Relaxed structures: Al0.875Ga0.125Sb/In0.875Al0.125As0.875Sb0.125 on Al0.875Ga0.125Sb(001)

Each layer is strained to the substrate's lattice, and an alloy is one quasirandom cell.

Bulk In0.875Al0.125As0.875Sb0.125, strained in its (001) plane (2 Al, 14 As, 14 In and 2 Sb atoms), relaxed in r2SCAN+rVV10:
32
Lattice="8.7087 0 0 0 8.7087 0 0 0 12.0158" pbc="T T T"
In 0.106 8.698 0.624
Al 4.234 8.692 0.636
In 0.021 4.362 0.692
In 4.33 4.375 0.718
As 2.263 0.022 2.14
Sb 6.452 0.004 2.114
As 2.161 4.336 2.223
As 6.547 4.335 2.188
In 2.113 6.551 3.643
In 2.19 2.164 3.736
In 6.623 6.456 3.719
In 6.525 2.24 3.811
As 0.031 2.185 5.29
As 4.328 2.194 5.31
As 0.032 6.525 5.262
Sb 4.347 6.517 5.276
In 0.04 4.369 6.818
In 0.023 8.696 6.785
In 4.334 0.07 6.868
In 4.322 4.286 6.899
As 6.55 0.015 8.288
As 6.541 4.34 8.322
As 2.173 4.448 8.41
As 2.159 8.62 8.376
In 2.18 2.176 9.784
In 6.517 2.158 9.815
Al 2.186 6.538 9.773
In 6.505 6.55 9.791
As 0.108 6.515 11.146
As 0.009 2.193 11.236
As 4.228 6.616 11.233
As 4.329 2.094 11.324

A superlattice of the two layers (24 Al, 20 As, 3 Ga, 21 In and 28 Sb atoms), relaxed in r2SCAN:
96
Lattice="8.7087 0 0 0 8.7087 0 0 0 36.5018" pbc="T T T"
Al 0.005 0.01 0.739
Al 0.027 4.344 0.735
Al 4.363 0.129 0.844
Ga 4.336 4.244 0.895
Sb 2.156 0.028 2.324
Sb 6.565 0.025 2.324
Sb 6.569 4.33 2.315
Sb 2.145 4.324 2.36
Al 2.178 6.541 3.841
Al 6.537 6.531 3.829
Al 2.149 2.166 3.905
Al 6.567 2.179 3.882
Sb 4.365 2.175 5.393
Sb 0 6.535 5.383
Sb 4.36 6.534 5.374
Sb 8.704 2.175 5.455
Al 4.358 4.361 6.923
Al 8.708 4.374 6.945
Al 4.36 8.702 6.93
Al 8.706 8.69 6.954
Sb 2.182 4.359 8.464
Sb 6.528 4.368 8.472
Sb 2.183 8.705 8.475
Sb 6.527 8.696 8.481
Al 2.173 2.184 10.005
Al 6.532 2.181 10.001
Al 2.175 6.525 10.007
Ga 6.529 6.528 10.009
Sb 4.356 2.182 11.532
Sb 8.703 2.184 11.546
Sb 4.362 6.527 11.524
Sb 8.696 6.525 11.539
Ga 4.366 4.361 13.041
Al 8.688 4.358 13.095
Al 4.354 8.703 13.058
Al 8.701 8.706 13.071
Sb 2.208 4.366 14.57
Sb 6.489 4.361 14.628
Sb 2.181 8.695 14.593
Sb 6.519 8.7 14.602
Al 2.215 2.189 16.094
Al 6.482 2.161 16.142
Al 2.197 6.517 16.137
Al 6.496 6.546 16.173
Sb 0.013 2.207 17.547
Sb 0.007 6.502 17.629
Sb 4.325 2.108 17.711
Sb 4.329 6.601 17.734
In 0.096 0.04 19.263
Al 4.236 0.01 19.34
In 4.355 4.346 19.403
In 8.702 4.31 19.362
As 2.24 0.034 20.803
Sb 6.466 0.039 20.796
As 2.154 4.325 20.874
As 6.552 4.302 20.895
In 2.107 6.544 22.297
In 2.187 2.172 22.415
In 6.638 6.461 22.372
In 6.529 2.232 22.536
As 0.036 6.526 23.931
Sb 4.351 6.519 23.923
As 0.042 2.184 23.985
As 4.317 2.193 23.999
In 4.327 0.059 25.538
In 0.041 4.375 25.496
In 0.028 8.69 25.464
In 4.319 4.3 25.568
As 6.547 0.013 26.954
As 6.539 4.342 26.992
As 2.173 4.451 27.083
As 2.161 8.616 27.053
Al 2.186 6.537 28.445
In 2.181 2.176 28.454
In 6.517 2.157 28.482
In 6.507 6.552 28.458
As 0.11 6.518 29.812
As 0.01 2.189 29.906
As 4.228 6.614 29.895
As 4.331 2.095 29.993
In 0.107 8.694 31.314
Al 4.227 8.686 31.305
In 0.027 4.367 31.368
In 4.329 4.38 31.399
As 2.27 0.013 32.821
Sb 6.442 8.692 32.782
As 2.163 4.343 32.906
As 6.55 4.351 32.856
In 2.133 6.55 34.342
In 2.2 2.163 34.401
In 6.527 2.236 34.435
In 6.613 6.452 34.415
As 0.018 2.175 35.937
As 4.354 2.201 35.973
As 0.036 6.533 35.964
Sb 4.351 6.512 36.018
